Relaxed surfaces of RuSSe (Pmn21)

Miller indices refer to the conventional cell with roughly a = 3.7 Å, b = 4.8 Å, c = 5.8 Å. A slab's termination, or an adsorbate's site, needn't be the most stable one. Unless it was free, the lattice is the bulk crystal's, which may come from another functional.

A (110) slab (10 Ru, 10 S and 10 Se atoms), relaxed in r2SCAN:
30
Lattice="5.8182 0 0 0 5.996 0 0 0 27.2148" pbc="T T F"
Se 3.597 2.191 7.231
S 5.064 5.23 7.348
Ru 2.979 4.435 7.91
Ru 5.742 1.315 7.989
Se 0.705 3.649 8.326
S 2.174 0.652 8.378
S 5.082 1.377 10.106
Se 3.62 4.354 10.134
Ru 2.926 0.612 10.677
Ru -0.001 3.489 10.739
S 2.174 2.793 11.303
Se 0.716 5.793 11.298
Se 3.622 0.578 13.012
S 5.1 3.57 13.005
Ru 2.922 2.861 13.57
Ru 0.013 5.747 13.644
Se 0.713 2.034 14.202
S 2.191 5.038 14.21
Se 3.625 2.815 15.916
S 5.083 5.815 15.912
Ru 0.017 2 16.538
Ru 2.909 5.119 16.476
S 2.173 1.235 17.109
Se 0.711 4.254 17.081
S 5.083 1.96 18.837
Se 3.614 4.959 18.888
Ru 2.833 1.297 19.226
Ru 0.07 4.173 19.304
S 2.155 3.378 19.867
Se 0.688 0.421 19.983

A (011) slab (8 Ru, 8 S and 8 Se atoms), relaxed in r2SCAN with the first 10 atoms held:
24
Lattice="3.6704 0 0 0 7.5055 0 0 0 28.2231" pbc="T T F"
S 0 2.662 11.483
Se 1.835 5.311 12.386
Ru 1.835 2.944 12.984
Ru 0 6.778 13.083
S 1.835 0.684 13.662
Se 0 3.33 14.561
S 0 5.657 15.159
Se 1.835 0.8 16.062
Ru 1.835 5.939 16.659
Ru 0 2.267 16.758
Se 0 4.924 7.225
S 0 7.062 7.796
Se 1.835 2.302 8.695
Ru 1.835 7.466 9.322
Ru 0 3.772 9.374
S 1.835 5.197 10.006
Se 0 0.346 10.888
S 1.835 3.685 17.337
Se 0 6.297 18.224
S 0 1.221 18.864
Se 1.835 3.804 19.856
Ru 1.835 1.387 20.145
Ru 0 5.362 20.352
S 1.835 6.754 20.914
